Relaxed crystal structures

Cs2Sr2(O2)3 (P63/m), relaxed in r2SCAN:
{"group": "P6_3/m", "cell": {"a": 7.211, "c": 11.264}, "sites": [["Sr", "2a", 0, 0, 0.25], ["Sr", "2c", "1/3", "2/3", 0.25], ["Cs", "4f", "2/3", "1/3", 0.0702], ["O", "12i", 0.3055, 0.336, 0.1825]]}
